Relaxed structures from a DFT study of these cases:
- MoOF4 adsorbed on a full inhibitor layer of acetylacetone (enol) (bound by Hacac + NH2* → C5H7O2* + NH3; 3.4 per nm²) on amorphous Si3N4 with 4.3 NH2 and 4.3 NH per nm²
- the reaction N-H* + MoOF4 → N-MoOF3* + HF at a full inhibitor layer of acetylacetone (enol) (bound by Hacac + NH2* → C5H7O2* + NH3; 3.4 per nm²) on amorphous Si3N4 with 4.3 NH2 and 4.3 NH per nm²
- the reaction [C5H7O2]* + MoOF4 → F* + [C5H7O2]MoOF3 at a full inhibitor layer of acetylacetone (enol) (bound by Hacac + NH2* → C5H7O2* + NH3; 3.4 per nm²) on amorphous Si3N4 with 4.3 NH2 and 4.3 NH per nm²
- MoOF4 adsorbed on a full inhibitor layer of acetylacetone (enol) (bound by Hacac + NH2* → C5H7O2* + NH3; 3.4 per nm²), less one molecule per cell, on amorphous Si3N4 with 4.3 NH2 and 4.3 NH per nm²
- the reaction N-H* + MoOF4 → N-MoOF3* + HF at a full inhibitor layer of acetylacetone (enol) (bound by Hacac + NH2* → C5H7O2* + NH3; 3.4 per nm²), less one molecule per cell, on amorphous Si3N4 with 4.3 NH2 and 4.3 NH per nm²
- the reaction MoOF4 → MoOF3* + F* at a full inhibitor layer of acetylacetone (enol) (bound by Hacac + NH2* → C5H7O2* + NH3; 3.4 per nm²), less one molecule per cell, on amorphous Si3N4 with 4.3 NH2 and 4.3 NH per nm²
- the reaction [C5H7O2]* + MoOF4 → F* + [C5H7O2]MoOF3 at a full inhibitor layer of acetylacetone (enol) (bound by Hacac + NH2* → C5H7O2* + NH3; 3.4 per nm²), less one molecule per cell, on amorphous Si3N4 with 4.3 NH2 and 4.3 NH per nm²

They can include metastable forms and reference structures, such as a clean host or a free molecule. Learned potentials proposed many of the starting structures, and made any amorphous part.

A slab (C15H43N43O6Si31), relaxed in r2SCAN+rVV10 with the first 39 atoms held:
138
Lattice="10.7284 0 0 0.5929 10.8538 0 0 0 27.5" pbc="T T F"
H 2.188 4.547 6
H 5.754 2.33 6.18
H 10.494 4.261 6.169
H 3.997 7.335 6.398
H 6.981 8.052 6.417
H 3.483 2.948 6.589
H 6.258 10.457 6.727
H 5.228 4.859 6.786
Si 1.007 4.577 6.898
H 1.956 8.568 7.009
H 10.335 1.802 7.178
N 3.734 6.919 7.282
Si 5.192 1.868 7.478
N 3.711 2.662 7.536
N 8.811 6.255 7.483
H 2.967 10.382 7.474
N 5.474 0.144 7.553
H 8.732 0.884 7.605
H 11.187 8.916 7.608
N 0.959 6.191 7.706
Si 7.428 7.49 7.714
N 8.138 0.096 7.828
Si 4.791 5.75 7.882
Si 2.231 7.385 7.867
N 10.335 8.554 8.019
N 1.193 3.546 8.275
Si 10.277 6.88 8.401
N 3.258 10.443 8.433
Si 10.619 2.415 8.501
N 6.178 6.616 8.522
Si 6.697 0.455 8.707
N 6.376 2.136 8.839
Si 2.889 3.427 8.774
Si 9.291 9.658 8.783
Si 8.696 4.95 8.914
N 7.897 8.588 8.904
N 9.094 3.269 8.985
N 3.942 4.813 9.137
N 2.371 7.853 9.543
Si 2.257 0.797 9.61
N 0.536 1.132 9.556
Si 3.485 9.263 9.632
Si 7.501 3.026 9.841
N 9.794 5.966 9.79
N 7.275 4.738 9.894
N 3.066 2.266 10.001
N 4.986 8.641 10.012
Si 6.645 8.918 10.039
Si 6.426 6.198 10.215
N 7.106 10.53 10.346
N 9.652 10.51 10.321
Si 3.932 5.097 10.825
N 3.423 10.567 10.799
Si 10.535 0.257 10.901
Si 1.961 7.077 11.11
N 7.053 7.585 11.087
N 5.013 6.294 11.239
N 2.312 5.347 11.315
N 7.802 2.449 11.454
Si 10.022 5.759 11.456
Si 8.427 10.341 11.515
Si 3.666 2.449 11.617
N 4.651 3.787 11.58
Si 4.7 7.954 11.622
N 0.972 9.683 11.637
N 11.102 7.062 11.744
N 10.517 4.123 11.81
N 3.036 7.993 12.141
N 4.747 1.268 12.235
Si 4.39 10.698 12.241
N 10.508 1.362 12.263
Si 9.444 2.77 12.296
H 5.155 3.993 12.44
Si 1.431 4.24 12.35
Si 10.645 8.572 12.442
N 8.957 8.864 12.387
Si 6.465 1.775 12.544
N 8.717 6.034 12.539
Si 7.915 7.516 12.53
N 2.228 2.712 12.592
N 5.29 9.277 12.599
N 7.4 0.393 12.906
Si 2.153 9.35 12.875
Si 1.289 1.374 13.206
H 8.566 5.333 13.256
N 2.959 10.83 13.302
H 5.22 9.031 13.594
H 7.819 10.663 13.713
N 6.214 2.907 13.803
H 3.706 6.079 13.764
N 9.053 3.181 13.913
O 1.24 4.882 13.895
O 6.958 7.566 13.914
N 0.872 8.782 13.891
H 3.843 4.345 14.09
H 7.027 3.391 14.168
H 9.735 3.73 14.439
H 8.772 2.403 14.496
H 5.518 2.705 14.504
C 3.531 5.303 14.512
H 0.994 8.102 14.63
O 0.814 1.623 14.78
H 9.48 0.099 14.917
C 2.087 5.233 14.86
O 4.329 8.267 15.002
H 9.298 8.472 14.994
H 3.481 1.648 15.1
H 9.162 6.722 15.187
C 7.305 7.766 15.192
H 4.14 5.523 15.386
C 8.752 7.68 15.515
C 1.538 1.215 15.853
C 9.337 0.203 15.995
C 2.88 1.848 15.993
O 10.109 4.812 16.025
H 2.76 2.931 16.08
C 1.645 5.516 16.116
C 4.951 8.187 16.064
H 9.262 1.27 16.215
C 6.386 8.025 16.168
H 9.02 10.541 16.303
C 0.299 5.363 16.632
H 8.94 7.802 16.579
C 1.064 0.31 16.734
C 11.105 10.463 16.73
H 2.393 5.876 16.811
H 3.406 1.471 16.868
H 6.798 8.097 17.166
H 3.142 8.434 17.193
C 4.202 8.263 17.373
O 10.979 9.427 17.377
H 1.733 0.008 17.531
H 4.34 7.337 17.939
C 10.8 5.927 18.013
H 10.98 7.007 18.006
H 4.606 9.065 17.997
H 9.782 5.722 18.335
H 0.778 5.49 18.724

A slab (C15F4H43MoN43O7Si31), relaxed in r2SCAN+rVV10 with the first 39 atoms held:
144
Lattice="10.7284 0 0 0.5929 10.8538 0 0 0 27.5" pbc="T T F"
H 2.188 4.547 6
H 5.754 2.33 6.18
H 10.494 4.261 6.169
H 3.997 7.335 6.398
H 6.981 8.052 6.417
H 3.483 2.948 6.589
H 6.258 10.457 6.727
H 5.228 4.859 6.786
Si 1.007 4.577 6.898
H 1.956 8.568 7.009
H 10.335 1.802 7.178
N 3.734 6.919 7.282
Si 5.192 1.868 7.478
N 3.711 2.662 7.536
N 8.811 6.255 7.483
H 2.967 10.382 7.474
N 5.474 0.144 7.553
H 8.732 0.884 7.605
H 11.187 8.916 7.608
N 0.959 6.191 7.706
Si 7.428 7.49 7.714
N 8.138 0.096 7.828
Si 4.791 5.75 7.882
Si 2.231 7.385 7.867
N 10.335 8.554 8.019
N 1.193 3.546 8.275
Si 10.277 6.88 8.401
N 3.258 10.443 8.433
Si 10.619 2.415 8.501
N 6.178 6.616 8.522
Si 6.697 0.455 8.707
N 6.376 2.136 8.839
Si 2.889 3.427 8.774
Si 9.291 9.658 8.783
Si 8.696 4.95 8.914
N 7.897 8.588 8.904
N 9.094 3.269 8.985
N 3.942 4.813 9.137
N 2.371 7.853 9.543
Si 2.261 0.799 9.612
N 0.541 1.14 9.565
Si 3.485 9.262 9.633
Si 7.501 3.028 9.825
N 9.797 5.964 9.783
N 7.275 4.738 9.894
N 3.074 2.272 10.004
N 4.986 8.639 10.011
Si 6.644 8.919 10.041
Si 6.426 6.2 10.215
N 7.112 10.532 10.349
N 9.657 10.517 10.32
Si 3.929 5.093 10.829
N 3.425 10.568 10.795
Si 10.541 0.257 10.91
Si 1.965 7.076 11.113
N 7.046 7.586 11.089
N 5.012 6.289 11.24
N 2.312 5.34 11.34
N 7.783 2.431 11.432
Si 10.024 5.756 11.445
Si 8.438 10.332 11.518
Si 3.657 2.453 11.625
N 4.661 3.789 11.615
Si 4.706 7.953 11.625
N 0.978 9.677 11.634
N 11.105 7.055 11.74
N 10.5 4.104 11.78
N 3.042 7.991 12.14
N 4.744 1.262 12.204
Si 4.385 10.691 12.24
N 10.502 1.36 12.281
Si 9.424 2.76 12.292
Si 1.402 4.225 12.35
Si 10.65 8.566 12.441
N 8.965 8.86 12.373
Si 6.453 1.728 12.461
H 5.051 4.075 12.504
N 8.72 6.036 12.517
Si 7.917 7.517 12.531
N 2.221 2.712 12.592
N 5.291 9.279 12.599
N 7.389 0.389 12.909
Si 2.156 9.346 12.879
Si 1.29 1.373 13.23
H 8.578 5.309 13.208
N 2.96 10.829 13.298
H 5.218 9.028 13.595
F 6.271 2.751 13.684
H 7.798 10.669 13.721
H 3.529 6.043 13.848
N 9.003 3.23 13.886
O 1.098 4.821 13.911
O 6.971 7.582 13.904
N 0.875 8.779 13.883
H 3.7 4.311 14.232
H 9.78 3.575 14.447
H 8.474 2.586 14.465
C 3.354 5.278 14.609
H 0.967 8.154 14.673
O 0.871 1.65 14.804
H 7.829 4.584 14.75
H 9.536 0.022 14.946
C 1.897 5.174 14.916
O 4.346 8.22 14.972
H 9.3 8.632 14.974
H 3.552 1.808 15.076
H 9.212 6.876 15.119
H 6.257 5.031 15.159
C 7.331 7.865 15.173
N 7.204 4.907 15.493
H 3.921 5.537 15.501
C 8.782 7.814 15.479
C 1.646 1.215 15.848
C 9.491 0.115 16.034
C 2.96 1.9 15.992
C 4.972 8.198 16.038
C 6.416 8.158 16.137
H 2.798 2.965 16.175
C 1.444 5.434 16.175
H 9.445 1.176 16.268
O 9.864 4.802 16.317
H 9.192 10.471 16.41
H 8.975 7.905 16.543
C 0.574 10.337 16.642
C 1.237 0.235 16.672
F 7.908 2.662 16.667
H 3.531 1.487 16.821
C 10.881 5.316 16.827
H 2.222 5.785 16.841
H 6.828 8.267 17.131
H 3.156 8.303 17.182
O 0.529 9.225 17.163
Mo 7.588 4.423 17.308
C 4.226 8.18 17.346
H 2.53 10.763 17.43
O 6.019 4.322 17.856
F 7.957 6.154 17.945
H 4.423 7.236 17.865
H 4.595 8.967 18.009
H 10.9 6.984 18.116
C 10.88 5.892 18.212
F 8.688 3.794 18.699
H 1.066 5.609 18.735
H 10.014 5.594 18.786

A slab (C15H43N43O6Si31), relaxed in r2SCAN+rVV10 with the first 39 atoms held:
138
Lattice="10.7284 0 0 0.5929 10.8538 0 0 0 27.5" pbc="T T F"
H 2.188 4.547 6
H 5.754 2.33 6.18
H 10.494 4.261 6.169
H 3.997 7.335 6.398
H 6.981 8.052 6.417
H 3.483 2.948 6.589
H 6.258 10.457 6.727
H 5.228 4.859 6.786
Si 1.007 4.577 6.898
H 1.956 8.568 7.009
H 10.335 1.802 7.178
N 3.734 6.919 7.282
Si 5.192 1.868 7.478
N 3.711 2.662 7.536
N 8.811 6.255 7.483
H 2.967 10.382 7.474
N 5.474 0.144 7.553
H 8.732 0.884 7.605
H 11.187 8.916 7.608
N 0.959 6.191 7.706
Si 7.428 7.49 7.714
N 8.138 0.096 7.828
Si 4.791 5.75 7.882
Si 2.231 7.385 7.867
N 10.335 8.554 8.019
N 1.193 3.546 8.275
Si 10.277 6.88 8.401
N 3.258 10.443 8.433
Si 10.619 2.415 8.501
N 6.178 6.616 8.522
Si 6.697 0.455 8.707
N 6.376 2.136 8.839
Si 2.889 3.427 8.774
Si 9.291 9.658 8.783
Si 8.696 4.95 8.914
N 7.897 8.588 8.904
N 9.094 3.269 8.985
N 3.942 4.813 9.137
N 2.371 7.853 9.543
N 0.546 1.137 9.55
Si 2.265 0.796 9.613
Si 3.491 9.261 9.63
Si 7.499 3.026 9.842
N 9.783 5.975 9.791
N 7.274 4.739 9.892
N 3.067 2.27 10.009
N 4.985 8.626 10.01
Si 6.643 8.919 10.039
Si 6.425 6.197 10.217
N 7.105 10.532 10.337
N 9.65 10.535 10.303
Si 3.935 5.091 10.829
N 3.43 10.56 10.803
Si 10.533 0.266 10.883
Si 1.967 7.076 11.104
N 7.047 7.584 11.093
N 2.314 5.346 11.311
N 5.016 6.287 11.253
N 7.794 2.457 11.457
Si 10.018 5.765 11.45
Si 8.432 10.353 11.501
Si 3.662 2.449 11.629
N 4.644 3.789 11.606
Si 4.713 7.95 11.63
N 0.975 9.685 11.601
N 11.112 7.058 11.742
N 10.505 4.123 11.8
N 3.042 7.996 12.141
N 4.739 1.267 12.238
N 10.498 1.364 12.246
Si 9.429 2.77 12.291
Si 1.421 4.241 12.332
N 8.975 8.871 12.328
Si 4.383 10.706 12.255
Si 10.648 8.579 12.415
Si 6.463 1.758 12.549
H 5.13 3.984 12.48
N 8.706 6.026 12.539
Si 7.947 7.529 12.515
N 2.216 2.719 12.603
N 5.266 9.281 12.596
Si 2.143 9.364 12.842
N 7.396 0.378 12.892
Si 1.27 1.38 13.197
N 2.939 10.84 13.302
H 8.917 5.624 13.449
H 5.75 9.28 13.49
H 7.782 10.656 13.703
N 6.214 2.868 13.831
H 3.641 6.099 13.769
N 9.07 3.109 13.939
O 1.198 4.918 13.856
O 7.12 7.784 13.933
N 0.87 8.793 13.864
H 7.087 3.245 14.194
H 6.239 5.338 14.224
H 9.68 3.788 14.387
H 3.786 4.463 14.413
H 9.019 2.285 14.523
H 5.614 2.521 14.569
C 3.405 5.466 14.63
H 0.977 8.087 14.581
H 9.621 0.122 14.838
O 0.743 1.619 14.755
C 1.932 5.438 14.824
C 6.674 5.759 15.131
C 6.678 7.237 15.061
O 6.379 10.199 15.15
H 3.412 1.571 15.244
H 7.702 5.396 15.209
O 9.794 5.648 15.369
H 3.906 5.869 15.506
C 1.404 1.299 15.889
H 2.656 3.013 15.939
H 9.14 10.018 15.889
C 9.842 10.85 15.852
C 2.747 1.928 16.039
H 6.12 5.405 15.999
C 1.341 5.931 15.951
H 8.711 0.907 16.141
C 6.271 8.024 16.095
C 6.275 9.472 16.142
C 10.643 5.994 16.198
H 1.997 6.319 16.719
C 0.873 0.492 16.833
C 10.937 10.603 16.855
H 3.189 1.689 17.004
H 5.985 7.505 17.002
H 5.479 0.313 17.431
C 10.214 6.553 17.525
H 10.381 7.636 17.539
C 6.157 10.086 17.514
H 1.486 0.312 17.708
H 9.155 6.36 17.683
O 10.762 9.783 17.753
H 5.296 9.682 18.052
H 7.047 9.836 18.098
H 10.803 6.134 18.343

A slab (C15F4H43MoN43O7Si31), relaxed in r2SCAN+rVV10 with the first 39 atoms held:
144
Lattice="10.7284 0 0 0.5929 10.8538 0 0 0 27.5" pbc="T T F"
H 2.188 4.547 6
H 5.754 2.33 6.18
H 10.494 4.261 6.169
H 3.997 7.335 6.398
H 6.981 8.052 6.417
H 3.483 2.948 6.589
H 6.258 10.457 6.727
H 5.228 4.859 6.786
Si 1.007 4.577 6.898
H 1.956 8.568 7.009
H 10.335 1.802 7.178
N 3.734 6.919 7.282
Si 5.192 1.868 7.478
N 3.711 2.662 7.536
N 8.811 6.255 7.483
H 2.967 10.382 7.474
N 5.474 0.144 7.553
H 8.732 0.884 7.605
H 11.187 8.916 7.608
N 0.959 6.191 7.706
Si 7.428 7.49 7.714
N 8.138 0.096 7.828
Si 4.791 5.75 7.882
Si 2.231 7.385 7.867
N 10.335 8.554 8.019
N 1.193 3.546 8.275
Si 10.277 6.88 8.401
N 3.258 10.443 8.433
Si 10.619 2.415 8.501
N 6.178 6.616 8.522
Si 6.697 0.455 8.707
N 6.376 2.136 8.839
Si 2.889 3.427 8.774
Si 9.291 9.658 8.783
Si 8.696 4.95 8.914
N 7.897 8.588 8.904
N 9.094 3.269 8.985
N 3.942 4.813 9.137
N 2.371 7.853 9.543
Si 2.258 0.794 9.616
N 0.537 1.133 9.558
Si 3.485 9.262 9.635
Si 7.5 3.023 9.84
N 9.795 5.966 9.788
N 7.274 4.736 9.893
N 3.067 2.263 10
N 4.982 8.64 10.024
Si 6.642 8.919 10.033
Si 6.425 6.196 10.211
N 7.103 10.53 10.344
N 9.646 10.517 10.32
Si 3.935 5.095 10.826
N 3.423 10.562 10.81
Si 10.528 0.261 10.9
Si 1.964 7.081 11.108
N 7.047 7.584 11.07
N 5.016 6.288 11.246
N 2.32 5.355 11.323
N 7.801 2.434 11.447
Si 10.032 5.756 11.453
Si 8.423 10.341 11.518
Si 3.671 2.445 11.614
N 4.653 3.783 11.575
Si 4.715 7.947 11.633
N 0.957 9.68 11.628
N 11.108 7.062 11.745
N 10.533 4.121 11.797
N 3.04 8.005 12.141
N 4.744 1.261 12.238
N 10.51 1.365 12.266
Si 9.444 2.775 12.276
Si 4.384 10.699 12.262
H 5.172 3.974 12.43
Si 1.437 4.244 12.351
Si 10.631 8.568 12.443
N 8.949 8.856 12.375
N 8.732 6.03 12.53
Si 7.923 7.501 12.5
Si 6.465 1.763 12.551
N 2.234 2.716 12.589
N 5.283 9.271 12.621
N 7.391 0.379 12.914
Si 2.133 9.362 12.856
Si 1.287 1.39 13.209
H 8.562 5.337 13.252
N 2.94 10.831 13.312
H 5.587 9.163 13.584
H 3.431 6.386 13.729
H 7.801 10.647 13.721
N 6.194 2.89 13.801
F 7.006 7.525 13.81
N 9.031 3.23 13.859
O 1.251 4.866 13.911
N 0.865 8.783 13.887
H 4.014 4.751 14.044
H 6.94 3.476 14.146
H 9.711 3.763 14.399
H 8.64 2.513 14.45
H 5.46 2.736 14.474
C 3.478 5.598 14.484
H 0.967 8.086 14.611
O 0.82 1.692 14.78
C 2.1 5.201 14.881
H 3.167 2.737 15.068
F 7.429 5.21 15.223
H 4.033 5.952 15.349
H 3.583 1.047 15.359
H 9.264 0.771 15.581
O 6.428 9.824 15.624
C 3.034 1.905 15.759
C 1.582 1.575 15.887
O 10.159 4.634 16.106
H 9.517 2.39 16.246
C 1.738 5.184 16.194
C 9.31 1.353 16.507
F 5.566 4.205 16.555
H 5.8 1.417 16.712
H 3.452 2.18 16.724
C 6.924 10.196 16.679
C 0.466 4.787 16.757
O 7.539 7.313 16.815
H 2.524 5.432 16.897
Mo 6.767 5.623 16.897
H 8.363 1.294 17.036
C 1.06 1.166 17.068
H 10.18 7.148 17.244
C 8.368 8.222 17.343
C 8.066 9.538 17.322
C 5.804 0.563 17.392
C 10.411 0.833 17.391
H 4.767 0.365 17.67
F 5.262 6.416 17.655
H 1.757 1.034 17.887
H 8.736 10.167 17.903
C 9.584 7.672 17.996
O 7.67 4.922 18.098
H 6.37 0.811 18.288
C 0.463 4.563 18.252
O 10.148 0.197 18.411
H 10.174 8.477 18.431
H 1.093 3.701 18.485
H 10.179 4.372 18.6
H 0.89 5.42 18.776
H 9.322 6.942 18.765

A slab (C10FH36N43O4Si31), relaxed in r2SCAN+rVV10 with the first 39 atoms held:
125
Lattice="10.7284 0 0 0.5929 10.8538 0 0 0 27.5" pbc="T T F"
H 2.188 4.547 6
H 5.754 2.33 6.18
H 10.494 4.261 6.169
H 3.997 7.335 6.398
H 6.981 8.052 6.417
H 3.483 2.948 6.589
H 6.258 10.457 6.727
H 5.228 4.859 6.786
Si 1.007 4.577 6.898
H 1.956 8.568 7.009
H 10.335 1.802 7.178
N 3.734 6.919 7.282
Si 5.192 1.868 7.478
N 3.711 2.662 7.536
N 8.811 6.255 7.483
H 2.967 10.382 7.474
N 5.474 0.144 7.553
H 8.732 0.884 7.605
H 11.187 8.916 7.608
N 0.959 6.191 7.706
Si 7.428 7.49 7.714
N 8.138 0.096 7.828
Si 4.791 5.75 7.882
Si 2.231 7.385 7.867
N 10.335 8.554 8.019
N 1.193 3.546 8.275
Si 10.277 6.88 8.401
N 3.258 10.443 8.433
Si 10.619 2.415 8.501
N 6.178 6.616 8.522
Si 6.697 0.455 8.707
N 6.376 2.136 8.839
Si 2.889 3.427 8.774
Si 9.291 9.658 8.783
Si 8.696 4.95 8.914
N 7.897 8.588 8.904
N 9.094 3.269 8.985
N 3.942 4.813 9.137
N 2.371 7.853 9.543
Si 2.264 0.797 9.615
N 0.543 1.133 9.552
Si 3.487 9.261 9.632
Si 7.5 3.025 9.84
N 9.783 5.973 9.792
N 7.271 4.736 9.887
N 3.069 2.269 10.008
N 4.985 8.639 10.023
Si 6.646 8.916 10.037
Si 6.425 6.193 10.212
N 7.102 10.531 10.345
N 9.646 10.523 10.312
Si 3.929 5.093 10.827
N 3.432 10.563 10.805
Si 10.53 0.26 10.888
Si 1.959 7.076 11.107
N 7.055 7.578 11.073
N 5.013 6.289 11.24
N 2.309 5.348 11.31
N 7.796 2.452 11.453
Si 10.015 5.76 11.455
Si 8.426 10.352 11.511
Si 3.661 2.452 11.631
N 4.64 3.792 11.604
Si 4.704 7.942 11.624
N 0.969 9.679 11.609
N 11.102 7.061 11.741
N 10.506 4.118 11.794
N 3.039 7.994 12.147
N 4.743 1.271 12.253
N 10.5 1.357 12.253
Si 9.437 2.769 12.297
Si 1.418 4.241 12.339
Si 4.386 10.705 12.256
Si 10.636 8.575 12.429
N 8.956 8.877 12.369
H 5.142 4.001 12.467
N 8.705 6.026 12.537
Si 7.932 7.518 12.503
Si 6.468 1.786 12.558
N 2.215 2.715 12.599
N 5.283 9.27 12.609
Si 2.137 9.361 12.848
N 7.394 0.395 12.903
Si 1.272 1.378 13.204
N 2.948 10.831 13.306
H 8.868 5.625 13.459
H 5.538 9.119 13.577
H 7.89 10.685 13.736
N 6.224 2.919 13.815
H 3.621 6.165 13.841
F 7.053 7.593 13.842
N 9.074 3.098 13.935
O 1.194 4.916 13.852
N 0.864 8.796 13.872
H 7.076 3.341 14.179
H 9.6 3.841 14.389
H 3.768 4.493 14.37
H 9.041 2.29 14.541
H 5.549 2.699 14.531
H 0.953 8.122 14.622
C 3.388 5.477 14.659
O 0.771 1.619 14.768
C 1.911 5.424 14.846
H 9.596 0.028 14.88
H 3.421 1.798 15.148
O 9.737 5.567 15.376
H 3.897 5.813 15.56
C 9.357 0.002 15.943
C 1.488 1.29 15.87
C 2.786 2.008 16.015
H 2.605 3.086 16.038
C 1.291 5.869 15.973
H 9.142 10.148 16.124
H 9.048 1.006 16.249
C 10.584 5.867 16.22
C 11.151 10.431 16.747
C 1.046 0.389 16.769
H 1.925 6.248 16.764
H 3.306 1.712 16.924
O 11.104 9.423 17.443
H 1.706 0.163 17.598
C 10.159 6.291 17.599
H 9.098 6.096 17.733
H 10.354 7.361 17.715
H 10.742 5.774 18.364

A molecule (C5F3H7MoO3), relaxed in r2SCAN+rVV10:
19
C5F3H7MoO3
C -0.915 2.482 -0.984
C -0.543 1.094 -0.565
O -1.185 0.137 -1.05
C 0.515 0.926 0.373
C 0.927 -0.293 0.845
C 2.035 -0.435 1.832
O 0.4 -1.429 0.482
H -1.653 2.449 -1.78
H -0.031 3.031 -1.31
H -1.328 3.021 -0.128
H 1.019 1.81 0.738
H 2.445 0.529 2.124
H 1.664 -0.959 2.715
H 2.824 -1.054 1.402
Mo -1.008 -2.055 -0.746
O -0.759 -3.67 -0.414
F 0.213 -1.827 -2.132
F -2.372 -2.106 -1.982
F -2.247 -1.649 0.581
